Relaxed point defects in TiCrO5 (Cc)

Each is one defect in a periodic cell, named by the atoms that it adds and removes. Nearby atoms may have rearranged, and its site needn't be the most stable one. Unless it was free, the lattice is the bulk crystal's, which may come from another functional.

One interstitial He atom (Cr10HeO50Ti10), relaxed in r2SCAN with the lattice free:
71
Lattice="7.2388 -3.9084 -6.5767 3.4076 7.7364 -6.4774 11.0148 23.2438 -6.5697" pbc="T T T"
Ti 19.837 23.105 -16.26
O 17.877 19.271 -15.392
Cr 15.339 14.476 -14.68
O 15.242 18.922 -14.725
Cr 15.31 22.264 -14.7
O 16.494 23.194 -14.055
O 14.844 13.484 -13.485
O 14.662 21.311 -13.538
O 14.692 29.075 -13.458
He 12.507 13.536 -13.073
Ti 14.34 19.416 -12.933
Ti 14.339 27.162 -12.908
O 14.172 17.44 -12.569
O 14.149 25.177 -12.588
O 10.405 5.774 -12.504
O 12.441 7.687 -12.101
O 16.187 19.384 -12.138
O 12.301 15.61 -12.029
O 12.451 23.165 -12.041
O 13.649 11.938 -11.468
O 13.562 19.783 -11.452
Cr 9.765 4.782 -11.367
O 9.826 8.124 -11.385
Cr 13.56 16.45 -11.413
Cr 13.592 24.161 -11.426
O 13.514 27.507 -11.45
O 10.994 11.67 -10.858
O 14.718 15.434 -10.846
O 14.816 23.262 -10.827
O 10.951 19.331 -10.667
O 12.952 9.607 -10.3
O 12.946 25.113 -10.258
O 9.145 5.761 -10.209
O 9.154 13.516 -10.19
O 13.031 17.425 -10.211
Ti 12.631 11.526 -9.726
Ti 8.868 7.679 -9.612
Ti 8.853 15.422 -9.625
Ti 12.7 19.332 -9.64
O 8.63 1.84 -9.361
O 12.518 13.51 -9.352
O 8.706 9.666 -9.272
O 8.672 17.398 -9.282
O 12.496 21.306 -9.308
O 6.878 11.592 -8.853
O 10.739 15.462 -8.901
O 6.957 3.854 -8.785
O 10.68 7.628 -8.781
O 8.094 -0.482 -8.18
Cr 8.112 2.854 -8.183
O 8.016 7.37 -8.159
Cr 8.059 10.693 -8.167
O 11.938 18.962 -8.154
Cr 11.856 22.307 -8.172
O 8.146 15.042 -8.113
O 9.375 3.709 -7.598
O 9.287 19.379 -7.569
O 5.393 7.818 -7.503
O 9.228 11.648 -7.535
O 7.488 1.906 -7.003
O 7.41 9.752 -6.99
Ti 7.175 0.008 -6.396
Ti 7.066 7.874 -6.411
Ti 7.21 15.454 -6.354
O 6.809 5.877 -6.089
O 7.023 13.503 -5.995
O 5.148 3.865 -5.492
Cr 6.329 4.839 -4.92
O 6.273 8.2 -4.93
Cr 6.37 12.523 -4.849
O 3.69 7.73 -4.152
